Relaxed crystal structures

CoIn3Al8Sb12 (P1), relaxed in r2SCAN+rVV10:
{"group": "P1", "cell": {"a": 9.834, "b": 7.614, "c": 9.831, "alpha": 97.44, "beta": 95.6, "gamma": 82.58}, "sites": [["Co", "1a", 0.5856, 0.501, 0.5852], ["In", "1a", 0.6648, 0.2566, 0.1709], ["In", "1a", 0.0848, 0.0002, 0.0852], ["In", "1a", 0.1703, 0.7479, 0.6603], ["Al", "1a", 0.5059, 0.7483, -0.0034], ["Al", "1a", 0.2506, 0.5027, 0.2512], ["Al", "1a", 0.9128, 0.503, 0.9136], ["Al", "1a", 0.3383, 0.2523, 0.8279], ["Al", "1a", -0.0014, 0.2544, 0.5028], ["Al", "1a", 0.7431, -0.0015, 0.7441], ["Al", "1a", 0.4192, -0.0002, 0.421], ["Al", "1a", 0.8294, 0.7489, 0.3353], ["Sb", "1a", 0.6012, 0.9275, 0.2304], ["Sb", "1a", 0.5241, 0.2011, 0.6405], ["Sb", "1a", 0.6852, 0.6824, 0.8028], ["Sb", "1a", 0.4267, 0.4472, 0.056], ["Sb", "1a", 0.2857, 0.9429, 0.8951], ["Sb", "1a", 0.8502, 0.1903, 0.9658], ["Sb", "1a", 0.1033, 0.4274, 0.7335], ["Sb", "1a", 0.0155, 0.6742, 0.1491], ["Sb", "1a", 0.1927, 0.1955, 0.3245], ["Sb", "1a", 0.929, 0.9457, 0.5569], ["Sb", "1a", 0.7695, 0.4479, 0.4141], ["Sb", "1a", 0.374, 0.6772, 0.4733]]}

MoIn3Al8Sb12 (P1), relaxed in r2SCAN+rVV10:
{"group": "P1", "cell": {"a": 9.909, "b": 7.705, "c": 9.798, "alpha": 96.79, "beta": 95.29, "gamma": 81.58}, "sites": [["Mo", "1a", 0.5856, 0.4949, 0.6043], ["In", "1a", 0.6623, 0.2555, 0.1746], ["In", "1a", 0.0816, -0.0012, 0.0849], ["In", "1a", 0.1696, 0.7461, 0.6646], ["Al", "1a", 0.5063, 0.7491, -0.0014], ["Al", "1a", 0.2488, 0.4919, 0.2465], ["Al", "1a", 0.9173, 0.5076, 0.9201], ["Al", "1a", 0.3355, 0.2486, 0.8302], ["Al", "1a", 0.0006, 0.2536, 0.5055], ["Al", "1a", 0.7479, 0.0155, 0.748], ["Al", "1a", 0.4135, -0.0169, 0.4146], ["Al", "1a", 0.8301, 0.7521, 0.3392], ["Sb", "1a", 0.601, 0.9262, 0.2307], ["Sb", "1a", 0.5125, 0.1756, 0.6335], ["Sb", "1a", 0.6971, 0.7071, 0.8145], ["Sb", "1a", 0.4274, 0.4462, 0.0528], ["Sb", "1a", 0.2843, 0.9411, 0.8966], ["Sb", "1a", 0.8493, 0.2015, 0.9699], ["Sb", "1a", 0.1025, 0.427, 0.7347], ["Sb", "1a", 0.0164, 0.6764, 0.153], ["Sb", "1a", 0.1904, 0.1897, 0.322], ["Sb", "1a", 0.9307, 0.9475, 0.5579], ["Sb", "1a", 0.7715, 0.4496, 0.4136], ["Sb", "1a", 0.3659, 0.6661, 0.467]]}

MoIn3Al8Sb12 (P1), relaxed in r2SCANh:
{"group": "P1", "cell": {"a": 9.936, "b": 7.591, "c": 9.951, "alpha": 97.84, "beta": 94.82, "gamma": 82.13}, "sites": [["Mo", "1a", 0.5777, 0.5177, 0.5922], ["In", "1a", 0.6632, 0.2579, 0.1698], ["In", "1a", 0.0856, -0.0001, 0.0846], ["In", "1a", 0.17, 0.7485, 0.662], ["Al", "1a", 0.5052, 0.7501, 0.0006], ["Al", "1a", 0.2429, 0.4992, 0.2424], ["Al", "1a", 0.9211, 0.4996, 0.9197], ["Al", "1a", 0.3369, 0.2534, 0.8296], ["Al", "1a", -0.0012, 0.2551, 0.5055], ["Al", "1a", 0.7472, 0.0002, 0.7481], ["Al", "1a", 0.4154, 0.0019, 0.4172], ["Al", "1a", 0.828, 0.7552, 0.3372], ["Sb", "1a", 0.6, 0.9299, 0.2313], ["Sb", "1a", 0.5226, 0.1907, 0.6418], ["Sb", "1a", 0.699, 0.6853, 0.8209], ["Sb", "1a", 0.4264, 0.4464, 0.0557], ["Sb", "1a", 0.2865, 0.9411, 0.8947], ["Sb", "1a", 0.8515, 0.1897, 0.9684], ["Sb", "1a", 0.1044, 0.4273, 0.7339], ["Sb", "1a", 0.0129, 0.6772, 0.1504], ["Sb", "1a", 0.1896, 0.195, 0.3235], ["Sb", "1a", 0.9303, 0.9453, 0.5594], ["Sb", "1a", 0.772, 0.4471, 0.4105], ["Sb", "1a", 0.3568, 0.6788, 0.4574]]}

FeIn3Al8Sb12 (P1), relaxed in r2SCAN+rVV10:
{"group": "P1", "cell": {"a": 9.855, "b": 7.637, "c": 9.858, "alpha": 97.47, "beta": 95.66, "gamma": 82.55}, "sites": [["Fe", "1a", 0.5846, 0.5006, 0.5866], ["In", "1a", 0.6643, 0.2547, 0.1692], ["In", "1a", 0.0853, 0.0002, 0.0856], ["In", "1a", 0.1691, 0.7488, 0.6626], ["Al", "1a", 0.505, 0.7496, -0.0011], ["Al", "1a", 0.2495, 0.5017, 0.2496], ["Al", "1a", 0.9148, 0.502, 0.915], ["Al", "1a", 0.3365, 0.2524, 0.8302], ["Al", "1a", -0.0002, 0.2534, 0.5034], ["Al", "1a", 0.7455, 0, 0.7452], ["Al", "1a", 0.4184, 0.0008, 0.4194], ["Al", "1a", 0.8303, 0.7497, 0.3352], ["Sb", "1a", 0.6016, 0.9275, 0.2316], ["Sb", "1a", 0.5219, 0.1941, 0.6431], ["Sb", "1a", 0.6877, 0.6868, 0.8086], ["Sb", "1a", 0.4269, 0.4476, 0.0565], ["Sb", "1a", 0.2857, 0.943, 0.8963], ["Sb", "1a", 0.8511, 0.1911, 0.9666], ["Sb", "1a", 0.1031, 0.4276, 0.7335], ["Sb", "1a", 0.0156, 0.6754, 0.1494], ["Sb", "1a", 0.1924, 0.1962, 0.3245], ["Sb", "1a", 0.9291, 0.9457, 0.5569], ["Sb", "1a", 0.7728, 0.4466, 0.4107], ["Sb", "1a", 0.3686, 0.6811, 0.4712]]}

MnIn3Al8Sb12 (P1), relaxed in r2SCAN+rVV10:
{"group": "P1", "cell": {"a": 9.877, "b": 7.655, "c": 9.875, "alpha": 97.51, "beta": 95.53, "gamma": 82.52}, "sites": [["Mn", "1a", 0.5832, 0.4999, 0.588], ["In", "1a", 0.6652, 0.2541, 0.1695], ["In", "1a", 0.0849, 0.0004, 0.0859], ["In", "1a", 0.1678, 0.7488, 0.662], ["Al", "1a", 0.506, 0.7492, 0.0004], ["Al", "1a", 0.2483, 0.5021, 0.2485], ["Al", "1a", 0.9156, 0.5026, 0.9161], ["Al", "1a", 0.336, 0.25, 0.8309], ["Al", "1a", 0.0007, 0.2527, 0.5027], ["Al", "1a", 0.7451, -0.0016, 0.7468], ["Al", "1a", 0.417, -0.0006, 0.4197], ["Al", "1a", 0.8312, 0.7493, 0.3349], ["Sb", "1a", 0.6018, 0.9277, 0.233], ["Sb", "1a", 0.5204, 0.1858, 0.6446], ["Sb", "1a", 0.6909, 0.6887, 0.814], ["Sb", "1a", 0.4275, 0.4462, 0.0565], ["Sb", "1a", 0.2854, 0.9405, 0.8968], ["Sb", "1a", 0.8518, 0.1914, 0.9663], ["Sb", "1a", 0.1035, 0.4267, 0.7335], ["Sb", "1a", 0.0161, 0.6761, 0.1488], ["Sb", "1a", 0.1931, 0.1964, 0.3236], ["Sb", "1a", 0.928, 0.9462, 0.5574], ["Sb", "1a", 0.7765, 0.4455, 0.4077], ["Sb", "1a", 0.3632, 0.6829, 0.4678]]}

CrIn3Al8Sb12 (P1), relaxed in r2SCAN+rVV10:
{"group": "P1", "cell": {"a": 9.816, "b": 7.678, "c": 9.889, "alpha": 98.15, "beta": 95.32, "gamma": 82.86}, "sites": [["Cr", "1a", 0.5726, 0.4981, 0.5848], ["In", "1a", 0.6637, 0.2563, 0.1697], ["In", "1a", 0.0854, -0.0001, 0.0872], ["In", "1a", 0.1715, 0.7474, 0.6612], ["Al", "1a", 0.5057, 0.7475, -0.002], ["Al", "1a", 0.246, 0.5064, 0.2469], ["Al", "1a", 0.917, 0.4966, 0.9148], ["Al", "1a", 0.3382, 0.2485, 0.8303], ["Al", "1a", -0.002, 0.2545, 0.5048], ["Al", "1a", 0.7485, -0.0106, 0.7474], ["Al", "1a", 0.4161, 0.0104, 0.4173], ["Al", "1a", 0.8282, 0.7511, 0.3359], ["Sb", "1a", 0.6016, 0.9294, 0.2305], ["Sb", "1a", 0.5284, 0.1822, 0.6474], ["Sb", "1a", 0.6919, 0.6782, 0.8094], ["Sb", "1a", 0.4271, 0.4471, 0.0561], ["Sb", "1a", 0.2866, 0.9411, 0.8971], ["Sb", "1a", 0.8526, 0.1879, 0.9672], ["Sb", "1a", 0.1068, 0.4266, 0.7334], ["Sb", "1a", 0.0129, 0.6768, 0.1481], ["Sb", "1a", 0.1905, 0.2037, 0.3242], ["Sb", "1a", 0.9313, 0.9448, 0.5575], ["Sb", "1a", 0.772, 0.4492, 0.4124], ["Sb", "1a", 0.3656, 0.6934, 0.4628]]}

VIn3Al8Sb12 (P1), relaxed in r2SCAN+rVV10:
{"group": "P1", "cell": {"a": 9.881, "b": 7.651, "c": 9.881, "alpha": 97.52, "beta": 95.61, "gamma": 82.48}, "sites": [["V", "1a", 0.5853, 0.5013, 0.5853], ["In", "1a", 0.6638, 0.2537, 0.1676], ["In", "1a", 0.0851, 0.0001, 0.0854], ["In", "1a", 0.1685, 0.7487, 0.6633], ["Al", "1a", 0.5046, 0.7501, 0.0001], ["Al", "1a", 0.2482, 0.5009, 0.2477], ["Al", "1a", 0.9158, 0.5013, 0.9154], ["Al", "1a", 0.3358, 0.2514, 0.8307], ["Al", "1a", 0.0019, 0.252, 0.5032], ["Al", "1a", 0.7466, 0.0002, 0.7457], ["Al", "1a", 0.4179, 0.0005, 0.418], ["Al", "1a", 0.8315, 0.7507, 0.3343], ["Sb", "1a", 0.6019, 0.9275, 0.2318], ["Sb", "1a", 0.5208, 0.1891, 0.6437], ["Sb", "1a", 0.6897, 0.6897, 0.8128], ["Sb", "1a", 0.4267, 0.4473, 0.0559], ["Sb", "1a", 0.2853, 0.9425, 0.8968], ["Sb", "1a", 0.8516, 0.1912, 0.9665], ["Sb", "1a", 0.1034, 0.427, 0.7335], ["Sb", "1a", 0.0157, 0.6758, 0.1483], ["Sb", "1a", 0.1929, 0.1959, 0.3234], ["Sb", "1a", 0.9295, 0.9455, 0.5569], ["Sb", "1a", 0.7772, 0.445, 0.4068], ["Sb", "1a", 0.3636, 0.6836, 0.4679]]}

WIn3Al8Sb12 (P1), relaxed in r2SCAN+rVV10:
{"group": "P1", "cell": {"a": 9.905, "b": 7.67, "c": 9.834, "alpha": 96.83, "beta": 95.22, "gamma": 81.86}, "sites": [["W", "1a", 0.5864, 0.5053, 0.6017], ["In", "1a", 0.6626, 0.2548, 0.173], ["In", "1a", 0.0822, -0.0003, 0.0843], ["In", "1a", 0.1693, 0.7475, 0.6651], ["Al", "1a", 0.5047, 0.7501, 0.0011], ["Al", "1a", 0.2472, 0.4938, 0.2465], ["Al", "1a", 0.9178, 0.5056, 0.9196], ["Al", "1a", 0.3362, 0.2515, 0.83], ["Al", "1a", 0.0006, 0.2535, 0.5053], ["Al", "1a", 0.7474, 0.0141, 0.7465], ["Al", "1a", 0.4138, -0.012, 0.4172], ["Al", "1a", 0.8295, 0.7516, 0.3384], ["Sb", "1a", 0.6001, 0.9266, 0.2323], ["Sb", "1a", 0.5154, 0.1862, 0.6341], ["Sb", "1a", 0.696, 0.7054, 0.8178], ["Sb", "1a", 0.4268, 0.4461, 0.0543], ["Sb", "1a", 0.285, 0.9425, 0.8963], ["Sb", "1a", 0.8493, 0.1988, 0.9688], ["Sb", "1a", 0.1024, 0.4269, 0.7344], ["Sb", "1a", 0.0152, 0.6764, 0.1518], ["Sb", "1a", 0.1901, 0.1903, 0.3223], ["Sb", "1a", 0.9304, 0.9462, 0.5574], ["Sb", "1a", 0.7709, 0.4471, 0.4127], ["Sb", "1a", 0.365, 0.6671, 0.4672]]}

RuIn3Al8Sb12 (P1), relaxed in r2SCAN+rVV10:
{"group": "P1", "cell": {"a": 9.756, "b": 7.668, "c": 9.862, "alpha": 98.23, "beta": 95.55, "gamma": 83.06}, "sites": [["Ru", "1a", 0.5745, 0.4949, 0.5821], ["In", "1a", 0.663, 0.2575, 0.1702], ["In", "1a", 0.0854, -0.001, 0.0878], ["In", "1a", 0.1744, 0.7456, 0.6606], ["Al", "1a", 0.5036, 0.7458, -0.0056], ["Al", "1a", 0.2488, 0.507, 0.2498], ["Al", "1a", 0.9148, 0.4942, 0.912], ["Al", "1a", 0.3394, 0.2499, 0.8291], ["Al", "1a", -0.0039, 0.2548, 0.5059], ["Al", "1a", 0.7491, -0.0138, 0.7452], ["Al", "1a", 0.4187, 0.0138, 0.4162], ["Al", "1a", 0.8263, 0.7508, 0.336], ["Sb", "1a", 0.6015, 0.9285, 0.2268], ["Sb", "1a", 0.5331, 0.1916, 0.6465], ["Sb", "1a", 0.6849, 0.6701, 0.798], ["Sb", "1a", 0.4262, 0.4475, 0.0561], ["Sb", "1a", 0.286, 0.9434, 0.8966], ["Sb", "1a", 0.8517, 0.1855, 0.9672], ["Sb", "1a", 0.1071, 0.427, 0.7335], ["Sb", "1a", 0.0123, 0.6746, 0.1486], ["Sb", "1a", 0.1897, 0.2046, 0.3254], ["Sb", "1a", 0.9332, 0.9431, 0.5569], ["Sb", "1a", 0.7655, 0.4512, 0.4181], ["Sb", "1a", 0.3768, 0.6931, 0.4685]]}

CuIn3Al8Sb12 (P1), relaxed in r2SCAN+rVV10:
{"group": "P1", "cell": {"a": 9.822, "b": 7.61, "c": 9.823, "alpha": 97.42, "beta": 95.53, "gamma": 82.64}, "sites": [["Cu", "1a", 0.5829, 0.5002, 0.5879], ["In", "1a", 0.6655, 0.2575, 0.1728], ["In", "1a", 0.084, 0.0002, 0.0857], ["In", "1a", 0.1699, 0.748, 0.6591], ["Al", "1a", 0.5065, 0.7476, -0.0034], ["Al", "1a", 0.2503, 0.5039, 0.2525], ["Al", "1a", 0.9117, 0.5041, 0.9141], ["Al", "1a", 0.3384, 0.2516, 0.8277], ["Al", "1a", -0.0032, 0.2553, 0.5026], ["Al", "1a", 0.7412, -0.0033, 0.7447], ["Al", "1a", 0.4182, -0.0011, 0.4225], ["Al", "1a", 0.8283, 0.7471, 0.3361], ["Sb", "1a", 0.6006, 0.9277, 0.2313], ["Sb", "1a", 0.524, 0.2007, 0.6406], ["Sb", "1a", 0.6845, 0.6801, 0.802], ["Sb", "1a", 0.4267, 0.4465, 0.0566], ["Sb", "1a", 0.2853, 0.9419, 0.8952], ["Sb", "1a", 0.8496, 0.1902, 0.9657], ["Sb", "1a", 0.1028, 0.4275, 0.7337], ["Sb", "1a", 0.015, 0.6739, 0.1498], ["Sb", "1a", 0.1923, 0.1957, 0.3249], ["Sb", "1a", 0.9275, 0.9459, 0.5573], ["Sb", "1a", 0.7665, 0.4484, 0.4168], ["Sb", "1a", 0.3753, 0.6752, 0.4742]]}
